Relaxed surfaces of Y2PaRh2 (C2/c)

Miller indices refer to the conventional cell with roughly a = 11.1 Å, b = 6.1 Å, c = 7.2 Å, beta = 100.8°. A slab's termination, or an adsorbate's site, needn't be the most stable one. Unless it was free, the lattice is the bulk crystal's, which may come from another functional.

A (021) slab (6 Pa, 12 Rh and 12 Y atoms), relaxed in RPBE:
30
Lattice="8.9055 0 0 3.4138 9.783 0 0 0 22.5349" pbc="T T F"
Rh 8.62 4.921 8.006
Pa 9.579 7.035 8.065
Rh 3.244 6.964 8.155
Y 3.505 0.224 8.272
Y 6.442 2.567 8.38
Pa 3.333 9.529 8.608
Y 2.737 4.117 8.7
Rh 9.603 9.467 8.859
Rh 9.203 2.2 9.046
Y 5.986 6.423 8.973
Rh 5.041 8.91 10.594
Rh 4.803 1.434 10.756
Y 8.595 4.53 10.917
Pa 2.093 1.606 11.083
Y 2.698 6.921 11.132
Y 7.947 8.355 11.403
Pa 5.138 3.888 11.452
Y 7.542 0.963 11.618
Rh 2.428 4.06 11.779
Rh 5.604 6.367 11.941
Rh 6.934 3.293 13.489
Y 4.659 8.853 13.562
Rh 9.948 5.81 13.676
Y 4.494 1.377 13.835
Pa 7.312 5.748 13.927
Y 9.695 2.927 14.155
Y 3.726 5.27 14.262
Rh 7.401 8.312 14.38
Rh 7.517 0.572 14.529
Pa 9.972 8.242 14.47

A (021) slab with H added as an adsorbate (1 H, 6 Pa, 12 Rh and 12 Y atoms), relaxed in RPBE with the first 15 atoms held:
31
Lattice="8.9055 0 0 3.4138 9.783 0 0 0 22.5349" pbc="T T F"
Rh 8.62 4.921 6.756
Pa 9.579 7.035 6.815
Rh 3.244 6.964 6.905
Y 3.505 0.224 7.022
Y 6.442 2.567 7.13
Y 2.737 4.117 7.45
Pa 3.333 9.529 7.358
Rh 9.603 9.467 7.609
Y 5.986 6.423 7.723
Rh 9.203 2.2 7.796
Rh 5.041 8.91 9.344
Rh 4.803 1.434 9.506
Y 8.595 4.53 9.667
Pa 2.093 1.606 9.833
Y 2.698 6.921 9.882
Pa 5.157 3.887 10.186
Y 7.922 8.363 10.179
Y 7.537 0.976 10.379
Rh 2.445 4.05 10.504
Rh 5.585 6.36 10.716
Rh 6.961 3.293 12.221
Rh 9.919 5.884 12.316
Y 4.649 8.837 12.311
Y 4.39 1.483 12.653
Pa 7.319 5.744 12.685
Y 9.815 2.936 12.941
Y 3.683 5.13 13.043
Rh 7.395 8.338 13.163
Pa 9.945 8.291 13.221
Rh 7.509 0.608 13.29
H 3.092 3.043 13.802

A (021) slab with H added as an adsorbate (1 H, 6 Pa, 12 Rh and 12 Y atoms), relaxed in RPBE with the first 15 atoms held:
31
Lattice="8.9055 0 0 3.4138 9.783 0 0 0 22.5349" pbc="T T F"
Rh 8.62 4.921 6.756
Pa 9.579 7.035 6.815
Rh 3.244 6.964 6.905
Y 3.505 0.224 7.022
Y 6.442 2.567 7.13
Y 2.737 4.117 7.45
Pa 3.333 9.529 7.358
Rh 9.603 9.467 7.609
Y 5.986 6.423 7.723
Rh 9.203 2.2 7.796
Rh 5.041 8.91 9.344
Rh 4.803 1.434 9.506
Y 8.595 4.53 9.667
Pa 2.093 1.606 9.833
Y 2.698 6.921 9.882
Pa 5.134 3.9 10.201
Y 7.955 8.339 10.154
Y 7.533 0.971 10.361
Rh 2.424 4.071 10.501
Rh 5.594 6.372 10.715
H 2.182 1.225 12.211
Rh 6.924 3.295 12.249
Y 4.693 8.884 12.302
Rh 9.961 5.801 12.407
Y 4.46 1.367 12.576
Pa 7.32 5.732 12.689
Y 9.711 2.889 12.876
Y 3.73 5.284 13.015
Pa 9.992 8.238 13.197
Rh 7.415 8.26 13.16
Rh 7.522 0.567 13.284

A (021) slab with H added as an adsorbate (1 H, 6 Pa, 12 Rh and 12 Y atoms), relaxed in RPBE with the first 15 atoms held:
31
Lattice="8.9055 0 0 3.4138 9.783 0 0 0 22.5349" pbc="T T F"
Rh 8.62 4.921 6.756
Pa 9.579 7.035 6.815
Rh 3.244 6.964 6.905
Y 3.505 0.224 7.022
Y 6.442 2.567 7.13
Y 2.737 4.117 7.45
Pa 3.333 9.529 7.358
Rh 9.603 9.467 7.609
Y 5.986 6.423 7.723
Rh 9.203 2.2 7.796
Rh 5.041 8.91 9.344
Rh 4.803 1.434 9.506
Y 8.595 4.53 9.667
Pa 2.093 1.606 9.833
Y 2.698 6.921 9.882
Pa 5.124 3.89 10.226
Y 7.951 8.347 10.178
Y 7.548 0.953 10.368
Rh 2.427 4.053 10.53
Rh 5.566 6.385 10.719
Rh 6.939 3.302 12.216
Rh 9.925 5.796 12.359
Y 4.648 8.817 12.402
Y 4.515 1.363 12.585
Pa 7.292 5.786 12.68
Y 9.679 2.947 12.904
Y 3.715 5.409 13.043
Rh 7.441 8.298 13.142
Pa 10.133 8.179 13.187
Rh 7.488 0.596 13.253
H 3.493 7.491 13.861

A (021) slab with CH3 added as an adsorbate (1 C, 3 H, 6 Pa, 12 Rh and 12 Y atoms), relaxed in RPBE with the first 15 atoms held:
34
Lattice="8.9055 0 0 3.4138 9.783 0 0 0 22.5349" pbc="T T F"
Rh 8.62 4.921 6.756
Pa 9.579 7.035 6.815
Rh 3.244 6.964 6.905
Y 3.505 0.224 7.022
Y 6.442 2.567 7.13
Y 2.737 4.117 7.45
Pa 3.333 9.529 7.358
Rh 9.603 9.467 7.609
Y 5.986 6.423 7.723
Rh 9.203 2.2 7.796
Rh 5.041 8.91 9.344
Rh 4.803 1.434 9.506
Y 8.595 4.53 9.667
Pa 2.093 1.606 9.833
Y 2.698 6.921 9.882
Pa 5.159 3.891 10.193
Y 7.923 8.361 10.179
Y 7.537 0.98 10.373
Rh 2.453 4.04 10.534
Rh 5.578 6.371 10.723
Rh 6.96 3.296 12.211
Rh 9.891 5.925 12.258
Y 4.649 8.85 12.31
Y 4.382 1.504 12.65
Pa 7.306 5.759 12.682
Y 9.796 2.956 12.928
Y 3.649 5.128 13.043
Pa 9.932 8.321 13.219
Rh 7.39 8.365 13.175
Rh 7.509 0.629 13.281
C 3.112 3.064 14.644
H 3.454 2.07 15.006
H 2.162 3.194 15.213
H 3.801 3.751 15.194

A (021) slab with CH3 added as an adsorbate (1 C, 3 H, 6 Pa, 12 Rh and 12 Y atoms), relaxed in RPBE with the first 15 atoms held:
34
Lattice="8.9055 0 0 3.4138 9.783 0 0 0 22.5349" pbc="T T F"
Rh 8.62 4.921 6.756
Pa 9.579 7.035 6.815
Rh 3.244 6.964 6.905
Y 3.505 0.224 7.022
Y 6.442 2.567 7.13
Y 2.737 4.117 7.45
Pa 3.333 9.529 7.358
Rh 9.603 9.467 7.609
Y 5.986 6.423 7.723
Rh 9.203 2.2 7.796
Rh 5.041 8.91 9.344
Rh 4.803 1.434 9.506
Y 8.595 4.53 9.667
Pa 2.093 1.606 9.833
Y 2.698 6.921 9.882
Pa 5.157 3.889 10.193
Y 7.925 8.359 10.18
Y 7.537 0.979 10.372
Rh 2.452 4.042 10.533
Rh 5.579 6.371 10.72
Rh 6.953 3.294 12.213
Rh 9.882 5.933 12.24
Y 4.644 8.844 12.312
Y 4.372 1.501 12.648
Pa 7.305 5.757 12.677
Y 9.803 2.95 12.934
Y 3.639 5.133 13.042
Pa 9.925 8.324 13.221
Rh 7.387 8.368 13.174
Rh 7.502 0.631 13.281
C 3.06 3.067 14.613
H 2.524 2.192 15.039
H 4.097 2.937 14.995
H 2.668 3.922 15.213
